Relaxed point defects in SiC (F-43m)

Each is one defect in a periodic cell, named by the atoms that it adds and removes. Nearby atoms may have rearranged, and its site needn't be the most stable one. Unless it was free, the lattice is the bulk crystal's, which may come from another functional.

One interstitial Be atom (BeC72Si72, charge +2), relaxed in r2SCAN:
145
Lattice="-8.7126 -6.5345 6.5345 -8.7126 -6.5345 -6.5345 8.7126 -6.5345 6.5345" pbc="T T T"
Si -8.725 -8.71 -4.34
Si -6.539 -6.525 -4.339
C -5.444 -9.8 -3.264
C -7.626 -7.623 -3.264
C -5.447 -5.444 -3.265
Si -13.058 -10.873 -2.181
Si -4.357 -10.892 -2.176
Si -10.891 -8.712 -2.178
Si -6.535 -8.712 -2.178
Si -4.357 -6.533 -2.181
C -14.148 -11.962 -1.08
C -9.797 -11.976 -1.089
C -11.975 -9.798 -1.086
C -7.626 -9.8 -1.092
C -3.262 -9.805 -1.091
C -9.808 -7.619 -1.092
C -5.444 -7.624 -1.092
C -3.273 -5.447 -1.088
Si -13.062 -13.063 0.005
Si -4.362 -13.068 0.001
Si -0.005 -13.063 0.005
Si -10.888 -10.893 -0.001
Si -6.539 -10.899 -0.017
Si -2.176 -10.89 0.003
Si -8.724 -8.714 -0.017
Si -4.346 -8.711 -0.016
Si 0 -8.71 0.001
Si -6.53 -6.524 -0.018
Si -2.182 -6.531 -0.001
Si -4.357 -4.355 -0.001
Si -0.008 -4.361 0.006
Si -2.197 -2.174 0.009
C -9.797 -14.157 1.092
C -14.149 -14.147 1.106
C -11.979 -11.979 1.088
C -7.62 -11.971 1.097
C -3.267 -11.98 1.089
C 1.093 -11.988 1.081
C -9.795 -9.797 1.097
C -5.436 -9.811 1.071
C -1.084 -9.802 1.086
C -7.634 -7.613 1.07
C -3.275 -7.627 1.097
C 1.09 -7.625 1.09
C -5.45 -5.453 1.097
C -1.09 -5.445 1.089
C -3.273 -3.267 1.092
C 1.079 -3.276 1.108
C -1.082 -1.092 1.081
Si -6.535 -8.711 2.063
Si -13.058 -15.248 2.194
Si -4.357 -15.244 2.177
Si -10.889 -13.069 2.175
Si -6.539 -13.085 2.169
Si -2.175 -13.066 2.178
Si -13.074 -10.892 2.177
Si -8.719 -10.896 2.173
Si -4.35 -10.897 2.172
Si 0 -10.89 2.179
Si -10.91 -8.717 2.169
Si -2.161 -8.708 2.169
Si 2.178 -8.712 2.18
Si -4.351 -6.529 2.173
Si 0.004 -6.533 2.177
Si -2.182 -4.355 2.175
Si 2.182 -4.365 2.195
C -5.444 -16.332 3.268
C -11.975 -14.154 3.269
C -7.626 -14.16 3.268
C -3.262 -14.16 3.263
C -9.796 -11.971 3.271
C -5.436 -11.999 3.257
C -1.085 -11.982 3.266
C -11.986 -9.803 3.265
C -7.592 -9.769 3.299
C -3.249 -9.81 3.257
C 1.09 -9.802 3.265
C -5.478 -7.655 3.299
C -9.822 -7.614 3.257
C -1.084 -7.621 3.265
C 3.265 -7.622 3.265
C -3.275 -5.453 3.271
C 1.09 -5.447 3.269
C -1.095 -3.27 3.269
Si -8.725 -17.407 4.359
Si -10.892 -15.246 4.357
Si -6.535 -15.246 4.356
Si -8.725 -13.085 4.354
Si -4.345 -13.085 4.358
Si 0 -13.067 4.359
Si -6.534 -11.005 4.356
Si -10.909 -10.899 4.353
Si -2.161 -10.898 4.36
Si 2.178 -10.887 4.356
Si -8.829 -8.712 4.356
Be -6.54 -8.711 4.356
Si -4.244 -8.712 4.356
Si 0.003 -8.712 4.356
Si 4.351 -8.712 4.356
Si -2.161 -6.525 4.352
Si 2.178 -6.537 4.356
Si -6.535 -6.419 4.355
Si 0 -4.357 4.353
C -7.626 -16.333 5.445
C -9.807 -14.16 5.449
C -5.444 -14.16 5.444
C -3.275 -11.971 5.441
C 1.09 -11.977 5.443
C -5.478 -9.769 5.413
C -1.084 -9.803 5.447
C 3.265 -9.803 5.447
C -7.592 -7.656 5.412
C 1.09 -7.621 5.447
C 5.439 -7.622 5.447
C 3.266 -5.447 5.443
C -7.635 -11.997 5.454
C -9.821 -9.81 5.455
C -3.248 -7.614 5.454
Si -6.539 -17.408 6.543
Si -4.357 -15.249 6.535
Si -6.531 -13.085 6.543
Si -2.182 -13.069 6.537
Si -4.352 -10.895 6.539
Si 0.004 -10.891 6.535
Si -2.161 -8.716 6.543
Si 2.177 -8.712 6.531
Si -0.001 -6.535 6.533
Si -6.535 -8.713 6.649
C -5.447 -16.334 7.625
C -3.273 -14.157 7.62
C -5.45 -11.971 7.615
C -1.091 -11.979 7.623
C -3.275 -9.797 7.615
C 1.089 -9.799 7.622
C 3.266 -7.625 7.621
Si -4.357 -13.069 8.712
Si -0.008 -13.062 8.706
Si -2.182 -10.893 8.713
Si 2.181 -10.873 8.704
Si -0.001 -8.715 8.711
C -3.273 -11.977 9.8
C 1.077 -11.96 9.792
C -1.096 -9.799 9.798
Si -2.197 -13.06 10.894
C -1.083 -11.988 11.976
